Relaxed structures: Ba2SiSSe3

The amount of P in Ba2SiSSe3 was varied, by putting it in place of one Se atom (site 1 of 2) in cells of 56, 28 and 14 atoms. In each cell the atoms and the lattice relaxed.

Ba2SiSSe3 (P21/m), relaxed in r2SCAN+D4:
{"group": "P2_1/m", "cell": {"a": 6.852, "b": 7.038, "c": 9.118, "beta": 109.45}, "sites": [["Ba", "2e", 0.2023, 0.25, 0.416], ["Ba", "2e", 0.2857, 0.25, 0.958], ["S", "2e", 0.1397, 0.75, 0.9635], ["Se", "2e", 0.094, 0.75, 0.3608], ["Se", "4f", 0.4888, 0.504, 0.7263], ["Si", "2e", 0.2976, 0.75, 0.2074]]}

Ba2SiSSe3 (P21/m), relaxed in HSE03:
{"group": "P2_1/m", "cell": {"a": 6.977, "b": 7.054, "c": 9.141, "beta": 108.45}, "sites": [["Ba", "2e", 0.219, 0.25, 0.4271], ["Ba", "2e", 0.2774, 0.25, 0.9549], ["S", "2e", 0.1364, 0.75, 0.965], ["Se", "2e", 0.0946, 0.75, 0.3621], ["Se", "4f", 0.4974, 0.5027, 0.7322], ["Si", "2e", 0.2919, 0.75, 0.2044]]}

P substituting for Se (site 1 of 2) in Ba2SiSSe3 (P21/m), 4.17% P, spin-polarized, relaxed in HSE06:
56
Lattice="-4.0186 7.0525 -8.638 4.0186 7.0525 8.638 9.8847 0 -8.6531" pbc="T T T"
Ba 6.094 8.816 -13.631
Se 3.323 8.816 -11.78
Se 7.179 3.544 -10.962
Se 0.216 7.033 -10.96
Se 7.169 7.04 -10.988
Se 7.169 10.591 -10.988
Si 8.461 1.763 -10.408
Si 1.498 8.816 -10.411
Si 8.486 8.816 -10.443
Ba 5.015 8.816 -9.054
S 3.975 5.277 -8.967
S 8.855 8.816 -8.355
S 8.849 1.763 -8.331
Ba 0.855 5.277 -8.26
Ba 7.819 5.303 -8.267
S 1.888 8.816 -8.335
Ba 7.819 12.329 -8.267
Si 4.365 5.284 -6.89
Si -2.576 5.292 -6.847
Se 5.655 3.507 -6.337
Se -1.29 7.076 -6.289
Se 5.639 7.072 -6.338
Se 5.639 10.56 -6.338
Se 2.534 5.272 -5.528
Se 9.483 5.295 -5.519
Se 9.483 12.336 -5.519
Ba 3.197 1.763 -4.974
Ba 3.152 8.816 -5.007
Ba 10.149 8.816 -4.969
Ba 6.679 5.295 -3.683
Ba 6.679 12.336 -3.683
Ba -0.229 5.293 -3.638
Se 0.413 1.763 -3.111
P 0.383 8.816 -3.135
Se 7.334 8.816 -3.144
Se 4.234 3.545 -2.322
Se 4.206 7.037 -2.341
Se 11.197 7.035 -2.324
Se 4.206 10.595 -2.341
Si 5.495 8.816 -1.79
Ba 2.082 1.763 -0.372
Ba 2.064 8.816 -0.384
Ba 9.012 8.816 -0.404
S 1.073 5.275 -0.29
S 7.994 5.301 -0.329
S 1.073 12.356 -0.29
S 5.876 8.816 0.287
Ba 4.873 5.302 0.378
Si 8.383 5.295 1.748
Si 1.442 5.287 1.791
Se 2.728 3.503 2.349
Se 2.721 7.076 2.326
Se 9.673 7.072 2.301
Se 2.721 10.555 2.326
Se 6.553 5.306 3.11
Ba 3.79 5.286 5

P substituting for Se (site 1 of 2) in Ba2SiSSe3 (P21/m), 4.17% P, spin-polarized, relaxed in PBEsol:
56
Lattice="-3.7723 6.9461 -8.4667 3.7723 6.9461 8.4667 9.6638 0 -8.6613" pbc="T T T"
Ba 6.02 8.683 -13.589
Se 3.376 8.683 -11.67
Se 6.998 3.529 -10.975
Se 7.001 6.896 -10.98
Se 7.001 10.469 -10.98
Se 0.273 6.891 -10.876
Si 8.31 8.683 -10.433
Ba 5.012 8.683 -8.962
S 4.005 5.198 -8.919
S 8.609 1.737 -8.312
Ba 7.623 5.211 -8.277
S 8.609 8.683 -8.311
Ba 7.623 12.154 -8.277
Ba 0.893 5.19 -8.188
S 1.892 8.683 -8.221
Si 4.353 5.204 -6.816
Si 4.353 12.161 -6.816
Si -2.353 5.216 -6.679
Se 5.624 3.415 -6.257
Se 5.608 7.001 -6.254
Se 5.608 10.364 -6.254
Se -1.072 7.01 -6.122
Se 2.51 5.189 -5.475
Se 9.232 5.201 -5.55
Se 9.232 12.164 -5.55
Ba 3.026 8.683 -5.066
Ba 9.793 8.683 -5.125
Ba 3.085 1.737 -5.034
Ba 6.57 5.213 -3.63
Ba 6.57 12.152 -3.63
Ba -0.107 5.218 -3.502
Se 7.129 8.683 -3.205
Se 0.448 1.737 -3.088
P 0.406 8.683 -3.129
Se 10.77 6.89 -2.508
Se 4.045 3.528 -2.409
Se 4.006 6.893 -2.431
Se 4.006 10.472 -2.431
Si 5.313 1.737 -1.854
Si 5.279 8.683 -1.871
Si 12.035 8.683 -1.948
S 7.777 5.221 -0.452
Ba 8.755 8.683 -0.49
Ba 2.055 1.737 -0.367
Ba 2.003 8.683 -0.404
S 1.089 5.18 -0.317
S 1.089 12.185 -0.317
S 5.629 8.683 0.23
Ba 4.665 5.229 0.279
Si 1.419 5.203 1.788
Se 9.397 7.004 2.21
Se 2.701 3.409 2.345
Se 2.673 7.011 2.315
Se 2.673 10.354 2.315
Se 6.283 5.23 2.991
Ba 3.665 5.201 4.965

P substituting for Se (site 1 of 2) in Ba2SiSSe3 (P21/m), 4.17% P, spin-polarized, relaxed in r2SCAN:
56
Lattice="-3.9335 7.0712 -8.6029 3.9335 7.0712 8.6029 9.8648 0 -8.7062" pbc="T T T"
Ba 6.098 8.839 -13.695
Se 3.374 8.839 -11.782
Se 7.175 3.556 -11.023
Se 0.261 7.049 -10.985
Se 7.17 7.057 -11.039
Se 7.17 10.621 -11.039
Si 8.448 1.768 -10.464
Si 8.48 8.839 -10.486
Ba 5.061 8.839 -9.059
S 4.016 5.294 -8.99
S 8.819 1.768 -8.373
S 8.825 8.839 -8.382
Ba 0.868 5.292 -8.277
Ba 7.786 5.311 -8.32
S 1.904 8.839 -8.34
Ba 7.786 12.367 -8.32
Si 4.389 5.298 -6.9
Si -2.494 5.307 -6.803
Se 5.669 3.513 -6.342
Se 5.654 7.092 -6.341
Se 5.654 10.586 -6.341
Se -1.215 7.099 -6.243
Se 2.545 5.285 -5.553
Se 9.449 5.304 -5.577
Se 9.449 12.374 -5.577
Ba 3.11 8.839 -5.074
Ba 10.056 8.839 -5.08
Ba 3.151 1.768 -5.048
Ba 6.698 5.307 -3.673
Ba 6.698 12.371 -3.673
Ba -0.155 5.308 -3.58
Se 7.297 8.839 -3.182
Se 0.433 1.768 -3.099
P 0.398 8.839 -3.118
Se 4.195 3.557 -2.382
Se 4.167 7.052 -2.397
Se 11.108 7.05 -2.42
Se 4.167 10.626 -2.397
Si 5.468 1.768 -1.827
Si 5.446 8.839 -1.841
Ba 2.101 1.768 -0.366
S 7.95 5.312 -0.387
Ba 2.072 8.839 -0.386
Ba 8.974 8.839 -0.448
S 1.086 5.284 -0.294
S 1.086 12.394 -0.294
S 5.812 8.839 0.249
Ba 4.802 5.315 0.325
Si 8.323 5.309 1.703
Si 1.439 5.3 1.8
Se 2.706 7.099 2.335
Se 9.603 7.093 2.261
Se 2.706 10.579 2.335
Se 2.719 3.508 2.36
Se 6.479 5.321 3.05
Ba 3.779 5.299 5.023

P substituting for Se (site 1 of 2) in Ba2SiSSe3 (P21/m), 4.17% P, spin-polarized, relaxed in HSE03:
56
Lattice="-4.0259 7.0558 -8.6497 4.0259 7.0558 8.6497 9.886 0 -8.6571" pbc="T T T"
Ba 6.093 8.82 -13.637
Se 3.32 8.82 -11.794
Se 7.18 3.546 -10.964
Se 0.211 7.036 -10.972
Se 7.167 7.043 -10.994
Se 7.167 10.596 -10.994
Si 8.464 1.764 -10.409
Si 1.494 8.82 -10.422
Si 8.486 8.82 -10.45
Ba 5.01 8.82 -9.062
S 3.971 5.277 -8.975
S 8.855 8.82 -8.359
S 8.855 1.764 -8.332
Ba 0.85 5.274 -8.271
Ba 7.824 5.307 -8.27
S 1.884 8.82 -8.345
Ba 7.824 12.332 -8.27
Si -2.58 5.293 -6.853
Si 4.362 5.284 -6.898
Se 5.655 3.508 -6.344
Se -1.293 7.08 -6.297
Se 5.635 7.075 -6.346
Se 5.635 10.564 -6.346
Se 2.529 5.271 -5.535
Se 9.486 5.298 -5.516
Se 9.486 12.342 -5.516
Ba 3.199 1.764 -4.973
Ba 3.147 8.82 -5.011
Ba 10.157 8.82 -4.96
Ba 6.679 5.298 -3.69
Ba 6.679 12.342 -3.69
Ba -0.231 5.299 -3.643
Se 0.416 1.764 -3.112
P 0.382 8.82 -3.137
Se 7.336 8.82 -3.148
Se 4.236 3.548 -2.322
Se 4.204 7.039 -2.347
Se 11.206 7.037 -2.314
Se 4.204 10.6 -2.347
Si 5.493 8.82 -1.795
Ba 2.085 1.764 -0.369
Ba 2.063 8.82 -0.381
Ba 9.011 8.82 -0.401
S 1.077 5.281 -0.285
S 7.997 5.307 -0.326
S 1.077 12.358 -0.285
S 5.873 8.82 0.284
Ba 4.876 5.31 0.379
Si 1.445 5.291 1.797
Si 8.388 5.299 1.751
Se 2.724 7.081 2.334
Se 9.681 7.076 2.306
Se 2.724 10.558 2.334
Se 2.733 3.504 2.353
Se 6.555 5.313 3.115
Ba 3.795 5.284 5.007

P substituting for Se (site 1 of 2) in Ba2SiSSe3 (P21/m), 8.33% P, spin-polarized, relaxed in HSE06:
28
Lattice="3.9802 0 8.6098 -6.9293 7.0556 0.0278 -6.9293 -7.0556 0.0278" pbc="T T T"
S -7.972 -5.292 0.334
S -7.967 1.764 0.343
Ba -9.004 -1.777 0.411
Ba -2.075 -1.751 0.384
Si -5.495 -1.78 1.802
Si -5.495 5.308 1.802
Se -4.206 -3.566 2.349
Se -4.225 0.011 2.349
Se -4.225 3.517 2.349
Se -11.135 0.038 2.377
Se -7.335 -1.787 3.144
Se -0.406 -1.74 3.116
Ba -6.726 -5.292 3.66
Ba -6.718 1.764 3.665
Ba -3.172 -1.774 5.016
Ba -3.172 5.302 5.016
P -9.496 1.764 5.534
Se -2.55 1.764 5.523
Se -5.664 -3.517 6.304
Se -5.671 -0.016 6.327
Se 1.265 -0.011 6.276
Se -5.671 3.544 6.327
Si -4.348 -5.292 6.851
Si -4.385 1.764 6.877
Ba -0.86 1.764 8.242
S -1.885 -1.799 8.33
Ba -7.819 1.764 8.275
S -1.885 5.327 8.33

P substituting for Se (site 1 of 2) in Ba2SiSSe3 (P21/m), 8.33% P, spin-polarized, relaxed in PBEsol:
28
Lattice="3.7264 0 8.4511 -6.6817 6.9416 0.1174 -6.6817 -6.9416 0.1174" pbc="T T T"
Ba -2.044 -1.731 0.377
S -7.752 -5.206 0.464
Ba -8.726 -1.74 0.494
S -7.738 1.735 0.456
Si -5.271 -1.746 1.895
Si -5.271 5.217 1.895
Se -4.001 -3.553 2.432
Se -4.019 0.053 2.447
Se -4.019 3.418 2.447
Se -10.683 0.082 2.55
Se -0.44 -1.717 3.096
Se -7.121 -1.754 3.213
Ba -6.589 -5.206 3.629
Ba -6.609 1.735 3.625
Ba -3.056 -1.757 5.076
Ba -3.056 5.228 5.076
Se -2.521 1.735 5.48
P -9.23 1.735 5.552
Se 1.065 -0.05 6.124
Se -5.616 -3.421 6.242
Se -5.638 -0.057 6.25
Se -5.638 3.527 6.25
Si -4.308 -5.206 6.791
Si -4.371 1.735 6.806
S -1.87 -1.768 8.238
Ba -0.89 1.735 8.183
S -1.87 5.239 8.238
Ba -7.638 1.735 8.279

P substituting for Se (site 1 of 2) in Ba2SiSSe3 (P21/m), 8.33% P, spin-polarized, relaxed in r2SCAN:
28
Lattice="3.8985 0 8.5878 -6.8744 7.0696 0.0682 -6.8744 -7.0696 0.0682" pbc="T T T"
S -7.933 -5.302 0.385
Ba -8.963 -1.775 0.446
Ba -2.089 -1.759 0.378
S -7.929 1.767 0.387
Si -5.444 -1.78 1.853
Si -5.444 5.315 1.853
Se -4.167 -3.578 2.398
Se -4.182 0.016 2.404
Se -4.182 3.519 2.404
Se -11.041 0.043 2.466
Se -0.423 -1.749 3.109
Se -7.298 -1.785 3.178
Ba -6.737 -5.302 3.657
Ba -6.732 1.767 3.658
Ba -3.13 -1.779 5.08
Ba -3.13 5.314 5.08
Se -2.559 1.767 5.549
P -9.454 1.767 5.598
Se 1.201 -0.015 6.245
Se -5.673 -3.519 6.313
Se -5.684 -0.021 6.33
Se -5.684 3.555 6.33
Si -4.364 -5.302 6.865
Si -4.409 1.767 6.885
S -1.898 -1.796 8.345
Ba -7.787 1.767 8.33
Ba -0.872 1.767 8.267
S -1.898 5.331 8.345

P substituting for Se (site 1 of 2) in Ba2SiSSe3 (P21/m), 8.33% P, spin-polarized, relaxed in HSE03:
28
Lattice="3.9873 0 8.6153 -6.9354 7.0551 0.025 -6.9354 -7.0551 0.025" pbc="T T T"
S -7.98 -5.291 0.331
S -7.975 1.764 0.338
Ba -9.01 -1.776 0.41
Ba -2.075 -1.751 0.384
Si -5.498 -1.78 1.801
Si -5.498 5.308 1.801
Se -4.208 -3.567 2.348
Se -4.229 0.013 2.348
Se -4.229 3.515 2.348
Se -11.143 0.039 2.373
Se -7.341 -1.788 3.145
Se -0.405 -1.739 3.12
Ba -6.727 -5.291 3.663
Ba -6.725 1.764 3.666
Ba -3.171 -1.774 5.016
Ba -3.171 5.301 5.016
P -9.503 1.764 5.53
Se -2.551 1.764 5.52
Se -5.665 -3.514 6.306
Se -5.674 -0.018 6.327
Se 1.271 -0.013 6.281
Se -5.674 3.546 6.327
Si -4.348 -5.291 6.852
Si -4.387 1.764 6.877
Ba -0.86 1.764 8.244
S -1.884 -1.8 8.333
Ba -7.826 1.764 8.274
S -1.884 5.328 8.333

P substituting for Se (site 1 of 2) in Ba2SiSSe3 (P21/m), 16.7% P, spin-polarized, relaxed in HSE06:
14
Lattice="6.8823 0 -0.0595 0 7.0492 0 -2.9703 0 8.6326" pbc="T T T"
S 5.848 1.762 0.249
Ba 4.806 5.287 0.318
Si 1.435 5.287 1.786
Se 2.707 0.034 2.325
Se 2.707 3.49 2.325
Se -0.415 5.287 3.103
Ba 0.142 1.762 3.596
Ba 3.738 5.287 5.006
P 4.296 1.762 5.453
Se 1.197 3.537 6.248
Se 1.197 7.037 6.248
Si 2.512 1.762 6.789
Ba -0.898 1.762 8.235
S -1.886 5.287 8.33

P substituting for Se (site 1 of 2) in Ba2SiSSe3 (P21/m), 16.7% P, spin-polarized, relaxed in PBEsol:
14
Lattice="6.5831 0 -0.1683 0 6.898 0 -2.977 0 8.6354" pbc="T T T"
S 5.499 1.724 0.165
Ba 4.55 5.173 0.203
Si 1.406 5.173 1.81
Se 2.656 0.086 2.346
Se 2.656 3.363 2.346
Se -0.459 5.173 3.092
Ba 0.008 1.724 3.501
Ba 3.583 5.173 4.999
P 4.025 1.724 5.338
Se 0.949 3.514 6.121
Se 0.949 6.833 6.121
Si 2.265 1.724 6.669
Ba -0.969 1.724 8.23
S -1.872 5.173 8.326

P substituting for Se (site 1 of 2) in Ba2SiSSe3 (P21/m), 16.7% P, spin-polarized, relaxed in r2SCAN:
14
Lattice="6.8218 0 -0.1008 0 7.0635 0 -2.9956 0 8.6667" pbc="T T T"
S 5.768 1.766 0.215
Ba 4.737 5.298 0.27
Si 1.431 5.298 1.799
Se 2.693 0.04 2.338
Se 2.693 3.491 2.338
Se -0.431 5.298 3.099
Ba 0.078 1.766 3.562
Ba 3.716 5.298 5.031
P 4.224 1.766 5.45
Se 1.127 3.548 6.226
Se 1.127 7.047 6.226
Si 2.436 1.766 6.774
Ba -0.92 1.766 8.268
S -1.896 5.298 8.365

P substituting for Se (site 1 of 2) in Ba2SiSSe3 (P21/m), 16.7% P, spin-polarized, relaxed in r2SCAN+D4:
14
Lattice="6.7437 0 -0.1281 0 7.0266 0 -2.9962 0 8.6505" pbc="T T T"
S 5.683 1.757 0.19
Ba 4.67 5.27 0.237
Si 1.424 5.27 1.804
Se 2.677 0.051 2.341
Se 2.677 3.462 2.341
Se -0.441 5.27 3.087
Ba 0.033 1.757 3.524
Ba 3.683 5.27 5.026
P 4.155 1.757 5.414
Se 1.066 3.539 6.18
Se 1.066 7.001 6.18
Si 2.366 1.757 6.729
Ba -0.935 1.757 8.253
S -1.891 5.27 8.349

P substituting for Se (site 1 of 2) in Ba2SiSSe3 (P21/m), 16.7% P, spin-polarized, relaxed in HSE03:
14
Lattice="6.8866 0 -0.0581 0 7.0525 0 -2.9703 0 8.6365" pbc="T T T"
S 5.852 1.763 0.251
Ba 4.81 5.289 0.32
Si 1.436 5.289 1.787
Se 2.709 0.035 2.326
Se 2.709 3.491 2.326
Se -0.415 5.289 3.106
Ba 0.144 1.763 3.6
Ba 3.741 5.289 5.008
P 4.299 1.763 5.455
Se 1.199 3.539 6.252
Se 1.199 7.039 6.252
Si 2.516 1.763 6.793
Ba -0.898 1.763 8.238
S -1.886 5.289 8.334
